Relaxed structures: Fm-3m KCl(110) on F-43m ZnS(110)

3 cells of KCl(110) on 4 of ZnS(110), with [1-1-2] along [1-10]; the film is strained by −0.6% and −0.6% in the plane and +0.6% along its normal. The learned potential PET-MAD placed the film on the substrate, for up to three pairs of terminations. DFT then relaxed up to 6 Å on each side of the interface, with the rest of the substrate held and the rest of the film rigid, and the same atoms of each slab alone.

The interface (27 Cl, 27 K, 40 S and 40 Zn atoms), relaxed in r2SCAN+rVV10:
134
Lattice="7.595 0 0 0 10.7409 0 0 0 51.2" pbc="T T F"
S 3.796 4.121 6.773
S 7.593 4.121 6.773
S 3.796 9.491 6.773
S 7.593 9.491 6.773
Zn 1.896 3.067 7.338
Zn 5.693 3.067 7.338
Zn 1.896 8.438 7.338
Zn 5.693 8.438 7.338
Zn 0.002 5.366 8.713
Zn 3.799 5.366 8.713
Zn 0.002 10.737 8.713
Zn 3.799 10.737 8.713
S 1.9 1.343 8.815
S 5.697 1.343 8.815
S 1.9 6.714 8.815
S 5.697 6.714 8.815
Zn 1.9 2.696 10.721
Zn 5.697 2.696 10.721
S 0.001 4.047 10.672
S 3.799 4.047 10.672
Zn 1.9 8.066 10.721
Zn 5.697 8.066 10.721
S 0.001 9.418 10.672
S 3.799 9.418 10.672
Zn 0 0 12.591
Zn 3.798 0 12.591
S 1.899 1.343 12.591
S 5.696 1.343 12.591
Zn 0 5.37 12.591
Zn 3.798 5.37 12.591
S 1.899 6.713 12.591
S 5.696 6.713 12.591
Zn 1.899 2.685 14.49
Zn 5.696 2.685 14.49
S 0 4.028 14.49
S 3.798 4.028 14.49
Zn 1.899 8.056 14.49
Zn 5.696 8.056 14.49
S 0 9.398 14.49
S 3.798 9.398 14.49
Zn 0 0 16.389
Zn 3.798 0 16.389
S 1.899 1.343 16.389
S 5.696 1.343 16.389
Zn 0 5.37 16.389
Zn 3.798 5.37 16.389
S 1.899 6.713 16.389
S 5.696 6.713 16.389
Zn 1.899 2.685 18.288
Zn 5.696 2.685 18.288
S 0 4.028 18.288
S 3.798 4.028 18.288
Zn 1.899 8.056 18.288
Zn 5.696 8.056 18.288
S 0 9.398 18.288
S 3.798 9.398 18.288
Zn 0.012 0.022 20.138
Zn 3.779 0.023 20.164
S 1.889 1.387 20.213
S 5.7 1.353 20.195
Zn 0.007 5.361 20.221
Zn 3.8 5.377 20.154
S 1.906 6.714 20.201
S 5.699 6.715 20.179
S 3.824 3.982 22.039
S 0.028 9.345 21.999
Zn 5.767 2.685 22.137
Zn 5.676 8.085 22.076
S 3.762 9.41 22.063
Zn 1.856 2.736 22.161
S 7.585 4.108 22.194
Zn 1.902 7.977 22.195
Zn 0.055 0.325 23.427
Zn 3.808 5.729 23.456
Zn 3.823 0.363 23.589
S 5.628 6.912 24.024
S 1.9 1.424 24.08
S 5.772 1.381 24.053
Zn 7.499 5.573 24.086
S 1.914 6.719 24.121
Cl 7.072 4.802 26.266
K 3.96 7.356 26.689
K 1.955 3.245 26.757
K 6.755 0.04 26.908
Cl 1.575 9.106 26.871
Cl 4.274 1.568 27.127
Cl 3.027 5.317 28.813
K 0.437 7.034 28.786
K 5.572 3.528 28.927
Cl 5.5 8.791 28.917
Cl 0.482 1.766 29.027
K 2.943 10.611 29.113
Cl 6.813 5.306 31.115
Cl 4.284 1.728 31.208
K 1.766 3.526 31.167
K 4.253 7.052 31.162
Cl 1.684 8.778 31.181
K 6.783 10.634 31.157
Cl 0.467 1.694 33.379
K 5.531 3.485 33.379
Cl 2.999 5.275 33.379
K 0.467 7.065 33.379
Cl 5.531 8.855 33.379
K 2.999 10.645 33.379
Cl 4.265 1.694 35.599
K 1.733 3.485 35.599
Cl 6.796 5.275 35.599
K 4.265 7.065 35.599
Cl 1.733 8.855 35.599
K 6.796 10.645 35.599
Cl 0.467 1.694 37.818
K 5.531 3.485 37.818
Cl 2.999 5.275 37.818
K 0.467 7.065 37.818
Cl 5.531 8.855 37.818
K 2.999 10.645 37.818
Cl 4.265 1.694 40.037
K 1.733 3.485 40.037
Cl 6.796 5.275 40.037
K 4.265 7.065 40.037
Cl 1.733 8.855 40.037
K 6.796 10.645 40.037
Cl 0.47 1.693 42.279
K 5.536 3.486 42.288
Cl 3.002 5.273 42.279
K 0.473 7.067 42.288
Cl 5.533 8.853 42.279
K 3.004 10.647 42.288
Cl 4.272 1.696 44.433
K 1.734 3.48 44.381
Cl 6.804 5.276 44.433
K 4.265 7.06 44.381
Cl 1.74 8.857 44.433
K 6.797 10.64 44.381

The strained slab of Fm-3m KCl(110) alone (27 Cl and 27 K atoms), relaxed in r2SCAN+rVV10:
54
Lattice="7.595 0 0 0 10.7409 0 0 0 30.72" pbc="T T F"
Cl 4.273 1.692 6.534
Cl 6.798 5.274 6.52
Cl 1.738 8.854 6.539
K 1.736 3.477 6.596
K 4.266 7.069 6.598
K 6.8 10.649 6.603
Cl 0.47 1.701 8.711
K 5.536 3.493 8.668
Cl 2.992 5.273 8.709
K 0.468 7.063 8.668
Cl 5.534 8.859 8.716
K 3.004 10.646 8.684
Cl 4.269 1.698 10.93
Cl 6.798 5.277 10.931
K 4.269 7.062 10.948
Cl 1.736 8.855 10.931
K 6.801 10.645 10.949
K 1.737 3.487 10.951
Cl 0.47 1.695 13.147
K 5.533 3.485 13.147
Cl 3.002 5.275 13.147
K 0.47 7.065 13.147
Cl 5.533 8.855 13.147
K 3.002 10.646 13.147
Cl 4.268 1.695 15.366
K 1.736 3.485 15.366
Cl 6.799 5.275 15.366
K 4.268 7.065 15.366
Cl 1.736 8.855 15.366
K 6.799 10.646 15.366
Cl 0.47 1.695 17.585
K 5.533 3.485 17.585
Cl 3.002 5.275 17.585
K 0.47 7.065 17.585
Cl 5.533 8.855 17.585
K 3.002 10.646 17.585
Cl 4.268 1.695 19.805
K 1.736 3.485 19.805
Cl 6.799 5.275 19.805
K 4.268 7.065 19.805
Cl 1.736 8.855 19.805
K 6.799 10.646 19.805
Cl 0.472 1.693 22.047
Cl 3.004 5.274 22.047
Cl 5.536 8.854 22.047
K 5.539 3.487 22.056
K 0.475 7.067 22.056
K 3.007 10.647 22.056
K 1.736 3.48 24.148
K 4.268 7.061 24.148
K 6.8 10.641 24.148
Cl 4.275 1.696 24.201
Cl 6.807 5.277 24.201
Cl 1.743 8.857 24.201
